Relaxed structures from a DFT study of these cases:
- an O vacancy with 2 N in place of 2 O beside it near the interface of amorphous Al2O3 on amorphous InGaZnO4
- an O vacancy near the interface of amorphous Al2O3 on amorphous InGaZnO4

They can include metastable forms and reference structures, such as a clean host or a free molecule. Learned potentials proposed many of the starting structures, and made any amorphous part.

A periodic cell (Al52Ga20In20N2O155Zn20, charge -2), relaxed in r2SCAN:
269
Lattice="11 0 0 0 11 0 0 0 25.6374" pbc="T T T"
O 7.614 9.513 0.201
O 0.319 9.933 0.224
Ga 8.299 3.758 0.328
In 2.589 3.943 0.501
Zn 6.936 0.274 0.641
O 5.725 7.185 0.611
Zn 3.669 0.511 0.707
O 5.892 3.235 1.15
Ga 5.713 5.302 1.094
O 8.988 5.332 1.074
In 3.597 7.519 1.08
O 1.408 7.716 1.104
In 9.439 9.1 1.097
In 10.974 6.145 1.191
O 3.857 5.397 1.274
O 3.357 9.746 1.545
O 3.115 2.197 1.608
O 9.079 2.649 1.595
Zn 10.974 2.877 1.664
O 0.431 0.965 1.758
Zn 1.491 9.624 1.859
O 5.616 0.31 2.116
O 0.959 4.442 2.143
Ga 5.778 2.083 2.535
O 9.667 7.518 2.541
O 8.841 10.571 2.526
O 6.421 5.534 2.859
Zn 8.47 5.781 2.972
Ga 10.424 0.289 3.143
O 4.363 7.677 3.08
Ga 2.859 1.992 3.406
In 4.348 9.863 3.431
Zn 8.822 2.803 3.524
O 0.425 9.685 3.501
O 1.084 6.684 3.634
O 7.149 1.934 3.755
O 4.606 2.656 3.868
Ga 1.347 4.835 3.943
Zn 5.037 4.676 4.026
Ga 10.762 7.927 3.998
O 2.927 0.302 4.072
O 9.336 4.486 4.237
Zn 2.912 7.083 4.234
O 1.625 2.953 4.319
In 6.101 7.319 4.328
O 6.145 9.397 4.333
In 7.562 10.889 4.306
O 10.062 1.426 4.532
O 3.215 5.151 4.529
O 7.988 6.861 5.047
Zn 1.661 10.132 5.016
O 3.018 8.781 5.114
Ga 5.692 2.34 5.498
O 6.216 4.123 5.52
Zn 0.057 2.894 5.613
O 8.857 10.053 5.715
O 0.812 4.848 5.823
O 10.724 8.044 5.798
O 6.626 0.866 5.999
In 8.287 4.92 5.988
O 5.106 6.748 6.133
In 2.751 3.987 6.326
O 4.079 2.247 6.517
In 8.737 8.171 6.714
O 0.927 10.665 6.734
In 9.869 0.501 6.81
Zn 0.303 6.429 6.775
In 3.873 8.185 6.941
Zn 2.68 0.86 7.035
O 9.639 2.649 7.049
O 1.426 2.505 7.145
O 4.197 10.307 7.288
Zn 5.621 5.347 7.436
O 9.433 6.184 7.43
O 1.785 7.529 7.637
In 6.379 10.752 7.718
O 7.366 4.436 7.838
Ga 0.822 9.136 7.831
O 7.008 8.726 7.85
O 3.948 4.439 7.982
O 8.382 0.369 8.357
In 7.997 2.538 8.521
Ga 4.325 2.655 8.48
O 10.126 8.84 8.522
O 5.982 1.827 8.599
In 0.175 3.092 8.753
O 3.248 1.126 9.023
Zn 8.487 5.506 9.066
O 4.152 8.23 9.059
Ga 3.809 10.144 9.142
O 10.857 1.048 9.254
O 1.918 9.699 9.302
O 5.887 6.011 9.405
O 9.387 3.814 9.689
Zn 2.254 7.553 9.654
In 6.25 8.068 9.686
Zn 1.545 0.509 9.915
O 5.542 10.341 9.93
O 1.581 3.877 10.073
Ga 9.955 7.873 10.126
In 9.326 0.148 10.343
O 8.291 7 10.339
O 4.468 3.325 10.371
Zn 5.95 1.362 10.518
Ga 4.683 5.173 10.468
O 0.484 6.94 10.507
O 7.88 1.674 10.62
O 3.157 6.266 10.832
Ga 2.804 2.953 11.159
O 9.682 9.328 11.298
O 2.115 1.314 11.562
In 9.044 3.003 11.712
In 1.168 5.303 11.687
O 3.228 9.151 11.774
O 5.751 8.324 11.999
Zn 4.8 10.251 11.973
Zn 7.462 6.276 12.113
Ga 4.133 7.285 12.113
O 5.072 1.131 12.169
O 5.308 5.682 12.242
O 10.121 0.984 12.343
O 10.842 3.709 12.349
O 2.765 4.056 12.63
O 7.849 4.481 12.581
Ga 0.879 1.204 12.871
Ga 9.689 8.954 13.097
O 8.179 7.812 13.333
Ga 2.181 9.046 13.287
Zn 4.471 4.217 13.49
O 0.409 8.287 13.529
O 7.9 2.047 13.568
O 3.062 7.302 13.568
Ga 6.119 1.342 13.666
Ga 6.558 8.673 13.696
O 0.405 5.636 13.754
O 1.496 10.741 13.819
Al 10.933 3.983 14.122
N 6.325 10.476 14.103
Al 7.538 3.777 14.191
O 0.618 2.29 14.357
O 9.546 10.094 14.537
N 5.689 3.039 14.593
In 9.492 1.208 14.676
Al 0.47 7.019 14.76
O 9.313 3.659 14.947
O 7.334 5.427 15.055
O 3.045 9.231 15.104
Al 3.539 7.52 15.322
O 5.714 7.67 15.262
O 4.066 5.731 15.378
Al 1.912 10.48 15.55
O 9.943 7.373 15.714
O 2.995 3.444 15.763
Al 5.761 5.864 15.832
O 1.847 6.815 15.82
Al 6.885 10.435 15.803
O 0.612 4.245 16
Al 2.395 5.09 16.046
Al 8.513 6.363 16.037
Al 1.364 2.521 16.061
Al 9.749 9.176 16.067
O 8.05 0.622 16.229
O 2.28 1.037 16.194
Al 4.691 3.097 16.227
O 7.949 8.971 16.289
O 0.444 9.752 16.349
O 10.589 1.895 16.649
Al 9.814 3.56 16.75
O 5.565 9.835 16.859
O 5.666 4.435 16.998
Al 6.465 8.28 17.001
O 9.002 5.151 17.212
O 7.002 6.575 17.242
O 3.988 7.712 17.303
O 8.05 2.922 17.376
O 4.5 1.994 17.642
Al 7.288 4.437 17.674
O 2.737 10.267 17.677
Al 7.982 1.265 17.846
O 2.524 5.238 17.823
Al 4.18 9.391 17.824
Al 2.816 1.169 17.97
O 1.641 2.614 18.039
Al 1 9.671 18.049
Al 2.732 6.91 18.316
O 10.411 3.573 18.544
O 1.416 8.043 18.538
O 10.187 9.151 18.526
O 6.582 0.547 18.619
Al 10.961 1.817 18.63
Al 1.211 4.332 18.674
O 6.76 8.514 18.763
O 0.824 0.213 18.879
O 9.353 0.921 18.864
O 0.196 5.819 18.881
Al 9.544 5.12 19.225
Al 7.309 6.868 19.236
Al 5.24 1.604 19.316
Al 10.767 7.516 19.267
O 7.524 4.903 19.351
O 9.037 6.91 19.367
O 4.573 9.419 19.612
O 3.503 1.013 19.682
Al 9.539 10.364 19.665
Al 6.416 10.02 19.794
O 3.471 6.787 19.921
O 5.964 6.463 20.341
O 0.526 1.971 20.447
O 6.072 2.885 20.352
O 1.925 4.292 20.355
O 8.039 10.178 20.493
Al 0.97 0.247 20.742
Al 4.85 7.841 20.727
O 5.62 0.45 20.815
Al 6.175 4.695 20.788
O 2.152 9.885 20.848
O 9.835 4.763 20.944
Al 3.822 10.645 20.854
O 0.196 7.548 20.989
Al 2.986 5.538 21.064
O 10.47 10.394 21.12
O 6.209 8.856 21.448
Al 1.343 3.051 21.497
O 4.413 4.609 21.594
Al 6.64 1.727 21.774
Al 0.107 5.848 21.834
Al 1.728 8.254 21.787
O 3.627 8.245 22.007
Al 7.628 9.655 22.129
O 8.311 2.386 22.218
O 1.864 6.319 22.172
O 7.234 4.915 22.276
Al 8.919 4.249 22.391
O 2.744 2.482 22.473
O 1.026 0.527 22.554
O 0.48 4.023 22.652
O 3.914 10.996 22.684
Al 4.176 3.423 22.9
Al 10.634 10.285 22.911
O 7.008 0.146 22.956
O 9.082 9.107 22.992
O 5.667 2.499 23.058
O 9.805 6.002 23.067
Al 2.516 0.883 23.316
O 0.809 8.908 23.273
O 5.052 6.44 23.54
Al 4.173 7.906 23.632
Al 6.608 5.782 23.711
Al 5.379 10.84 23.687
Al 9.293 7.502 23.783
Al 8.748 1.771 23.853
O 10.018 0.56 24.179
O 9.347 3.578 24.178
O 7.595 7.196 24.183
O 5.389 9.14 24.221
Al 0.13 3.945 24.349
O 4.083 3.511 24.656
O 2.851 8.043 24.742
O 2.218 0.554 24.975
Al 5.747 2.689 24.984
Al 1.073 8.409 25.018
O 5.213 0.865 25.113
O 7.528 1.98 25.137
O 6.714 4.612 25.063
O 1.014 5.17 25.209
O 10.289 7.695 25.227
Al 6.587 8.256 25.207
O 0.606 2.578 25.343
Al 0.51 0.753 25.532

A periodic cell (Al52Ga20In20N2O155Zn20), relaxed in r2SCAN:
269
Lattice="11 0 0 0 11 0 0 0 25.6374" pbc="T T T"
O 7.598 9.501 0.235
Ga 8.292 3.742 0.331
O 0.292 9.926 0.261
In 2.58 3.933 0.506
Zn 6.897 0.262 0.605
Zn 3.633 0.497 0.679
O 5.721 7.189 0.654
Ga 5.703 5.3 1.102
O 8.986 5.307 1.11
In 3.587 7.502 1.074
O 1.396 7.706 1.125
In 9.422 9.084 1.107
O 5.884 3.226 1.177
In 10.963 6.134 1.182
O 3.847 5.383 1.308
O 3.11 2.178 1.609
O 9.061 2.628 1.615
O 3.356 9.741 1.551
Zn 10.955 2.871 1.657
O 0.428 0.962 1.78
Zn 1.49 9.617 1.858
O 5.646 0.278 2.148
O 0.935 4.429 2.166
Ga 5.784 2.055 2.541
O 9.663 7.502 2.562
O 8.855 10.527 2.58
O 6.408 5.528 2.888
Zn 8.468 5.755 2.983
O 4.357 7.667 3.087
Ga 10.432 0.272 3.155
Ga 2.859 1.957 3.397
In 4.369 9.847 3.414
Zn 8.806 2.776 3.527
O 0.436 9.668 3.515
O 1.082 6.659 3.674
O 7.139 1.908 3.793
O 4.603 2.619 3.877
Zn 5.024 4.635 4.018
Ga 1.349 4.808 3.95
Ga 10.771 7.916 3.999
O 2.946 0.273 4.077
Zn 2.913 7.056 4.23
O 1.645 2.919 4.337
O 9.304 4.451 4.266
In 6.087 7.294 4.319
In 7.563 10.859 4.318
O 6.145 9.368 4.358
O 3.21 5.119 4.539
O 10.06 1.392 4.556
Zn 1.684 10.108 5.005
O 7.964 6.836 5.059
O 3.013 8.743 5.127
Ga 5.691 2.289 5.497
O 6.195 4.082 5.527
Zn 0.05 2.845 5.605
O 8.852 10.027 5.744
O 0.8 4.787 5.831
O 10.705 8.008 5.803
O 6.625 0.822 6.021
In 8.251 4.896 5.992
O 5.099 6.717 6.122
In 2.744 3.898 6.297
O 4.075 2.166 6.523
Zn 0.287 6.379 6.749
In 8.728 8.133 6.722
O 0.919 10.611 6.715
In 9.878 0.454 6.844
In 3.864 8.139 6.942
Zn 2.691 0.778 7.059
O 1.42 2.434 7.147
O 9.63 2.593 7.059
O 4.172 10.245 7.301
Zn 5.599 5.303 7.419
O 9.418 6.134 7.42
O 1.778 7.463 7.614
In 6.371 10.678 7.718
O 7.353 4.388 7.83
O 7.003 8.646 7.85
Ga 0.819 9.066 7.788
O 3.94 4.38 7.932
O 8.374 0.326 8.359
In 7.954 2.489 8.531
Ga 4.323 2.588 8.474
O 10.123 8.805 8.487
O 5.97 1.766 8.626
In 0.129 3.039 8.717
O 3.255 1.032 9.051
Zn 8.453 5.469 9.069
O 4.138 8.163 9.054
O 10.868 0.975 9.167
Ga 3.825 10.059 9.182
O 1.902 9.631 9.258
O 5.878 5.967 9.386
O 9.354 3.759 9.674
Zn 2.251 7.514 9.656
In 6.221 8.031 9.714
O 5.627 10.254 9.819
Zn 1.528 0.434 9.882
O 1.483 3.88 10.032
Ga 9.95 7.869 10.108
In 9.34 0.142 10.323
O 4.356 3.291 10.291
O 8.304 6.986 10.301
Ga 4.665 5.1 10.412
Zn 5.986 1.109 10.532
O 0.468 6.924 10.476
O 7.861 1.625 10.622
O 3.151 6.231 10.83
Ga 2.717 2.993 11.098
O 9.672 9.326 11.263
O 2.129 1.296 11.55
In 9.008 2.987 11.72
In 1.1 5.301 11.686
O 3.135 9.414 11.733
O 5.84 7.963 11.956
Zn 3.776 0.069 12.161
O 10.143 0.972 12.186
O 5.05 1.386 12.174
O 5.21 5.386 12.234
Zn 7.548 6.364 12.157
Ga 4.237 7.003 12.191
O 10.822 3.68 12.351
O 2.655 3.995 12.629
O 7.876 4.542 12.564
Ga 0.818 1.234 12.86
Ga 9.679 9.039 13.091
O 8.17 7.93 13.314
Ga 2.174 9.041 13.259
O 7.937 2.084 13.54
Zn 4.4 4.008 13.473
O 3.095 7.361 13.505
O 0.398 8.341 13.508
Ga 6.477 8.753 13.576
Ga 6.158 1.352 13.675
O 0.303 5.681 13.699
O 1.588 10.82 13.779
Al 10.899 4.012 14.127
N 6.339 10.521 14.085
Al 7.527 3.829 14.177
O 0.537 2.28 14.359
O 9.565 10.178 14.535
N 5.704 3.017 14.616
Al 0.43 7.051 14.731
In 9.465 1.279 14.789
O 9.282 3.691 14.963
O 7.319 5.483 15.018
O 3.025 9.251 15.065
O 5.68 7.716 15.218
Al 3.549 7.557 15.308
O 4.051 5.772 15.359
Al 1.922 10.512 15.546
O 2.996 3.473 15.734
O 1.835 6.839 15.741
O 9.921 7.415 15.69
Al 5.744 5.904 15.803
Al 6.876 10.449 15.79
O 0.609 4.277 15.942
Al 2.398 5.128 16.022
Al 8.486 6.411 16.031
Al 1.351 2.56 16.062
Al 9.742 9.215 16.062
O 8 0.666 16.246
O 2.261 1.076 16.188
Al 4.687 3.115 16.242
O 7.943 9.006 16.282
O 0.442 9.789 16.326
O 10.564 1.942 16.661
Al 9.781 3.604 16.77
O 5.551 9.866 16.844
O 5.656 4.472 16.974
Al 6.45 8.314 16.989
O 8.978 5.196 17.205
O 6.976 6.612 17.217
O 3.969 7.746 17.292
O 8.033 2.96 17.397
O 2.73 10.294 17.644
O 4.472 2.03 17.659
Al 7.264 4.478 17.676
O 2.494 5.281 17.801
Al 4.173 9.422 17.824
Al 7.947 1.302 17.871
Al 2.783 1.195 17.979
O 1.621 2.659 18.026
Al 0.991 9.703 18.031
Al 2.725 6.943 18.32
O 10.396 3.615 18.545
O 1.404 8.075 18.528
O 10.178 9.188 18.505
O 6.55 0.577 18.636
Al 10.943 1.852 18.638
Al 1.199 4.371 18.68
O 6.732 8.542 18.759
O 0.836 0.253 18.86
O 9.339 0.945 18.861
O 0.18 5.854 18.888
Al 9.525 5.161 19.231
Al 7.29 6.905 19.247
Al 5.211 1.637 19.331
Al 10.755 7.553 19.265
O 7.501 4.946 19.351
O 9.02 6.952 19.364
O 4.552 9.448 19.616
O 3.476 1.038 19.691
Al 9.514 10.383 19.658
Al 6.393 10.05 19.8
O 3.457 6.807 19.924
O 0.509 1.993 20.444
O 6.054 2.916 20.366
O 1.914 4.314 20.359
O 5.952 6.496 20.364
O 8.02 10.198 20.495
Al 0.956 0.266 20.733
Al 4.83 7.869 20.73
O 5.597 0.48 20.834
Al 6.161 4.726 20.802
O 9.812 4.796 20.947
O 2.138 9.904 20.857
Al 3.804 10.672 20.86
O 0.179 7.577 20.991
Al 2.971 5.561 21.074
O 10.456 10.406 21.107
Al 1.326 3.07 21.497
O 6.181 8.89 21.461
O 4.398 4.639 21.62
Al 6.622 1.756 21.779
Al 0.084 5.875 21.83
Al 1.71 8.271 21.791
O 3.609 8.247 22.02
Al 7.615 9.674 22.131
O 8.299 2.403 22.229
O 1.839 6.332 22.18
O 7.223 4.926 22.296
Al 8.914 4.262 22.398
O 2.723 2.5 22.489
O 0.998 0.545 22.551
O 3.892 0.008 22.696
O 0.44 4.02 22.654
Al 4.159 3.438 22.912
Al 10.619 10.294 22.899
O 7.005 0.164 22.976
O 9.066 9.118 22.998
O 5.651 2.512 23.079
O 9.798 6.011 23.083
Al 2.488 0.893 23.314
O 0.79 8.921 23.289
O 5.041 6.452 23.606
Al 4.156 7.917 23.642
Al 6.598 5.785 23.73
Al 5.364 10.846 23.681
Al 9.278 7.512 23.788
Al 8.723 1.762 23.855
O 10.004 0.559 24.198
O 9.329 3.579 24.208
O 7.587 7.197 24.209
O 5.372 9.151 24.243
Al 0.116 3.937 24.352
O 4.071 3.512 24.677
O 2.834 8.05 24.761
O 2.183 0.538 24.973
Al 5.731 2.691 24.995
Al 1.055 8.412 25.025
O 5.198 0.86 25.129
O 6.702 4.618 25.097
O 7.511 1.979 25.153
O 1.008 5.155 25.225
O 10.271 7.691 25.246
Al 6.566 8.251 25.218
O 0.595 2.575 25.362
Al 0.479 0.746 25.533

A periodic cell (Al52Ga20In20N2O155Zn20, charge +1, net moment 1 μB), relaxed in r2SCAN:
269
Lattice="11 0 0 0 11 0 0 0 25.6374" pbc="T T T"
O 7.541 9.493 0.191
O 0.258 9.918 0.191
Ga 8.287 3.748 0.289
In 2.546 3.955 0.486
Zn 6.961 0.278 0.678
Zn 3.564 0.538 0.678
O 5.676 7.203 0.661
In 9.38 9.092 1.004
O 5.822 3.248 1.147
Ga 5.67 5.311 1.059
O 8.938 5.325 1.069
In 10.915 6.141 1.146
In 3.552 7.508 1.082
O 1.366 7.722 1.13
O 3.816 5.386 1.315
O 9.084 2.661 1.588
Zn 10.985 2.905 1.623
O 0.398 0.972 1.705
O 3.103 2.192 1.655
O 3.286 9.87 1.673
Zn 1.409 9.646 1.803
O 0.921 4.496 2.141
O 5.792 0.299 2.346
O 8.729 10.633 2.378
Ga 5.72 2.135 2.531
O 9.583 7.544 2.492
O 6.358 5.577 2.85
Zn 8.389 5.817 2.915
Ga 10.305 0.325 3.011
O 4.251 7.699 3.098
Ga 2.828 2.04 3.44
O 0.314 9.728 3.44
Zn 8.829 2.908 3.48
In 4.183 9.881 3.553
O 0.984 6.697 3.721
O 7.105 2.148 3.775
O 4.573 2.712 3.887
Ga 10.648 7.965 3.938
Zn 4.96 4.716 3.955
Ga 1.279 4.852 3.968
In 7.32 10.916 4.051
O 1.508 2.978 4.226
O 9.341 4.584 4.22
Zn 2.809 7.104 4.24
In 5.977 7.345 4.317
O 2.879 0.447 4.398
O 10.013 1.452 4.428
O 5.945 9.423 4.496
O 3.167 5.17 4.561
O 7.876 6.917 4.99
Zn 1.429 10.098 5.025
O 2.879 8.845 5.089
Ga 5.878 2.481 5.42
O 8.662 9.966 5.384
O 6.219 4.313 5.504
Zn 0.184 2.846 5.646
O 10.597 8.105 5.733
O 6.766 0.952 5.919
O 0.858 4.843 5.921
In 8.283 5.026 5.936
O 5.009 6.863 6.16
In 9.659 0.461 6.361
Zn 2.991 0.938 6.442
In 2.833 4.097 6.423
O 4.321 2.395 6.524
In 8.626 8.204 6.583
Zn 0.306 6.524 6.692
O 0.619 10.67 6.656
In 3.709 8.263 6.938
O 1.68 2.36 7.003
O 9.883 2.471 7.062
O 4.186 10.484 7.158
O 9.412 6.299 7.337
Zn 5.695 5.435 7.38
O 1.689 7.686 7.544
In 6.424 10.814 7.599
O 7.506 4.398 7.807
O 7.045 8.813 7.847
Ga 0.758 9.263 7.854
O 4.08 4.507 8.017
O 8.502 0.344 8.139
Ga 4.567 2.709 8.45
In 8.2 2.516 8.485
O 6.198 1.799 8.565
In 0.446 2.683 8.703
O 10.149 9.007 8.755
Zn 8.688 5.484 8.999
O 4.082 8.452 8.992
Ga 3.81 10.482 8.991
O 1.968 9.934 9.121
O 3.466 1.36 9.326
O 6.022 6.158 9.275
O 9.676 3.743 9.525
In 6.093 8.195 9.625
O 1.828 3.712 9.849
O 5.591 10.382 9.797
O 0.03 1.056 9.946
Zn 2.444 7.997 10.023
In 9.375 10.843 9.986
O 4.835 3.358 10.3
O 8.607 6.865 10.348
Ga 10.15 7.861 10.272
Ga 4.969 5.181 10.435
Zn 6.205 1.361 10.532
O 0.774 7.061 10.508
Zn 1.59 0.064 10.612
O 8.171 1.539 10.569
O 3.439 6.331 10.809
Ga 3.094 2.719 10.882
In 1.56 5.244 11.295
O 9.861 9.364 11.422
In 9.464 2.979 11.511
O 2.748 9.536 11.616
O 2.211 1.389 11.835
Zn 4.588 10.244 11.771
Zn 7.721 6.191 12.017
O 5.542 8.479 11.976
O 5.246 0.988 12.107
O 5.743 5.757 12.088
O 10.967 4.292 12.247
O 3.038 4.023 12.28
Ga 4.386 6.963 12.32
O 8.121 4.331 12.381
O 10.127 1.45 12.88
Ga 0.946 1.327 13.14
O 8.177 7.768 13.207
Ga 9.721 8.875 13.221
Ga 2.128 9.101 13.321
O 3.163 7.463 13.504
O 0.442 8.146 13.581
Ga 6.572 8.649 13.605
Ga 6.047 1.106 13.778
Zn 3.365 3.166 13.895
Al 0.167 4.167 13.976
O 1.331 10.754 13.956
Al 7.994 3.989 14.078
O 7.553 2.253 14.177
N 6.698 10.407 14.157
O 1.196 2.743 14.298
O 1.134 5.528 14.438
O 9.513 9.958 14.662
In 9.261 1.075 14.806
N 4.796 2.128 14.756
O 9.61 3.947 14.811
O 7.349 5.468 14.916
Al 0.584 7.102 15.018
O 3.104 9.358 15.036
O 5.627 7.647 15.114
Al 3.643 7.633 15.301
O 3.99 5.813 15.375
Al 5.704 5.728 15.669
Al 1.923 10.51 15.659
O 10.013 7.364 15.831
O 2.917 3.564 15.907
Al 7.054 10.134 15.883
Al 2.307 5.257 16.001
Al 8.398 6.567 16.1
O 1.988 7.146 16.096
Al 1.305 2.587 16.185
O 2.253 1.1 16.275
O 10.523 1.936 16.315
O 7.866 8.475 16.279
Al 9.722 9.191 16.32
Al 4.467 2.893 16.434
O 0.466 9.748 16.406
O 8.338 0.066 16.596
O 5.706 4.148 16.631
O 0.594 4.275 16.569
Al 9.835 3.614 16.7
O 5.606 9.823 16.827
Al 6.137 8.085 17.021
O 8.843 5.129 17.12
O 8.009 2.764 17.188
O 6.697 6.383 17.213
O 4.161 7.816 17.33
Al 7.232 4.303 17.541
O 2.714 10.249 17.674
O 2.562 5.316 17.816
Al 7.961 1.185 17.921
O 4.309 1.969 17.897
Al 4.229 9.514 17.863
Al 0.983 9.656 18.097
Al 2.629 1.112 18.164
O 1.492 2.552 18.151
Al 2.727 7.004 18.202
O 10.075 9.147 18.431
Al 1.133 4.396 18.452
O 10.188 3.483 18.56
O 1.347 8.04 18.619
O 6.5 0.545 18.673
O 6.634 8.422 18.749
O 0.059 5.78 18.826
O 0.828 0.22 18.919
Al 10.888 1.866 18.885
O 9.337 0.927 18.967
Al 9.424 5.053 19.196
Al 7.179 6.758 19.179
Al 10.663 7.457 19.232
O 7.386 4.781 19.257
O 8.908 6.853 19.272
Al 5.133 1.539 19.466
O 4.535 9.441 19.639
Al 9.486 10.321 19.68
Al 6.37 9.959 19.818
O 3.366 0.938 19.87
O 3.453 6.826 19.855
O 1.843 4.294 20.248
O 5.986 2.83 20.439
O 5.918 6.397 20.375
O 7.994 10.119 20.501
O 0.457 1.921 20.593
Al 4.813 7.797 20.709
Al 0.959 0.194 20.806
Al 6.099 4.638 20.788
O 5.577 0.391 20.894
O 9.722 4.749 20.928
Al 2.923 5.53 20.934
O 2.088 9.799 20.873
O 0.049 7.516 20.965
Al 3.766 10.538 20.963
O 10.442 10.334 21.114
Al 1.338 3.105 21.456
O 6.164 8.81 21.461
O 4.322 4.597 21.585
Al 1.647 8.186 21.739
Al 6.581 1.691 21.824
Al 0.025 5.82 21.782
O 3.598 8.234 21.999
O 1.805 6.313 22.065
Al 7.57 9.624 22.149
O 8.248 2.36 22.238
O 7.157 4.868 22.286
Al 8.845 4.219 22.381
O 2.675 2.477 22.492
O 0.991 0.413 22.614
O 0.448 4.052 22.611
O 3.867 10.972 22.768
Al 4.112 3.421 22.905
Al 10.586 10.214 22.911
O 6.98 0.122 23.014
O 9.031 9.085 23.015
O 5.591 2.455 23.113
O 9.758 5.954 23.074
Al 2.464 0.883 23.328
O 0.738 8.81 23.263
O 4.991 6.423 23.625
Al 4.122 7.901 23.625
Al 6.554 5.765 23.7
Al 9.251 7.462 23.763
Al 5.344 10.833 23.75
Al 8.691 1.737 23.855
O 9.97 0.542 24.196
O 9.312 3.555 24.18
O 7.55 7.17 24.188
O 5.335 9.125 24.237
Al 0.095 3.97 24.303
O 4.027 3.494 24.676
O 2.821 8.065 24.778
O 2.158 0.56 24.991
Al 5.696 2.676 24.999
Al 1.03 8.377 24.998
O 6.676 4.612 25.079
O 5.199 0.83 25.226
O 7.492 1.98 25.167
O 0.982 5.186 25.19
O 10.242 7.659 25.226
Al 6.527 8.227 25.194
O 0.592 2.605 25.316
Al 0.435 0.763 25.474
